Relaxed point defects in CaHf4N6 (P2/m)

Each is one defect in a periodic cell, named by the atoms that it adds and removes. Nearby atoms may have rearranged, and its site needn't be the most stable one. Unless it was free, the lattice is the bulk crystal's, which may come from another functional.

One N vacancy (Ca6Hf24N35), relaxed in r2SCAN:
65
Lattice="-5.331 -3.2464 8.3239 -0.2457 -6.4928 -8.324 6.068 3.2464 16.648" pbc="T T T"
N -0.122 -3.252 -4.163
N -2.905 -8.11 -4.145
Hf 0.856 -4.806 -2.803
Hf -2.063 -6.493 -2.607
N -0.989 -4.879 -1.726
Ca 0 -3.246 0
N -4.59 -8.129 1.727
N 0.994 -4.867 1.702
N 0.989 -1.614 1.726
N -1.692 -6.495 1.814
N -1.697 -3.246 1.816
Hf -3.575 -6.499 2.658
Hf 2.003 -3.236 2.661
Hf -0.835 -4.886 2.819
Hf -0.856 -1.687 2.803
N 0.121 -6.49 4.16
N -2.666 -4.87 4.162
N 0.122 -3.241 4.163
Hf -4.496 -4.854 5.504
Hf 1.081 -4.885 5.501
Hf 1.103 -1.688 5.524
Hf -1.739 -6.48 5.661
Hf 3.839 -3.257 5.663
Hf -1.756 -3.24 5.666
N 1.903 0.001 6.441
N -3.634 -6.493 6.508
N -3.639 -3.244 6.509
N 1.946 -3.249 6.508
N -0.745 -4.87 6.62
N -0.741 -1.611 6.597
Ca 0.262 -3.261 8.334
Ca 5.81 -3.242 8.345
Ca 0.258 -0.004 8.303
N 1.251 -4.87 10.034
N 1.253 -1.624 10.035
N -1.445 -6.49 10.145
N -1.425 -3.246 10.12
N 4.122 0.002 10.14
N 4.165 -3.248 10.207
Hf -3.268 -3.246 10.931
Hf 2.265 -3.249 11.006
Hf 2.229 0.01 10.985
Hf -0.572 -4.874 11.145
Hf -0.572 -1.618 11.139
Hf 4.965 -1.558 11.124
N -2.42 -4.87 12.472
N 0.369 -3.246 12.486
N -2.426 -1.63 12.469
N 3.157 -1.623 12.499
N 3.157 1.623 12.486
Hf 1.309 -4.875 13.833
Hf 1.309 -1.619 13.827
Hf -1.528 -3.244 13.966
Hf 4.065 -0.01 13.987
N 2.182 -0.002 14.827
N -0.516 -4.869 14.937
N 2.162 -3.247 14.852
N -0.514 -1.622 14.938
N 5.074 1.621 14.946
Ca 0.475 -3.232 16.638
Ca 0.491 0 16.648
N 1.482 -1.623 18.352
Hf 2.476 -0.012 19.311
Hf -0.344 -1.608 19.471
N 0.616 -0.002 20.812
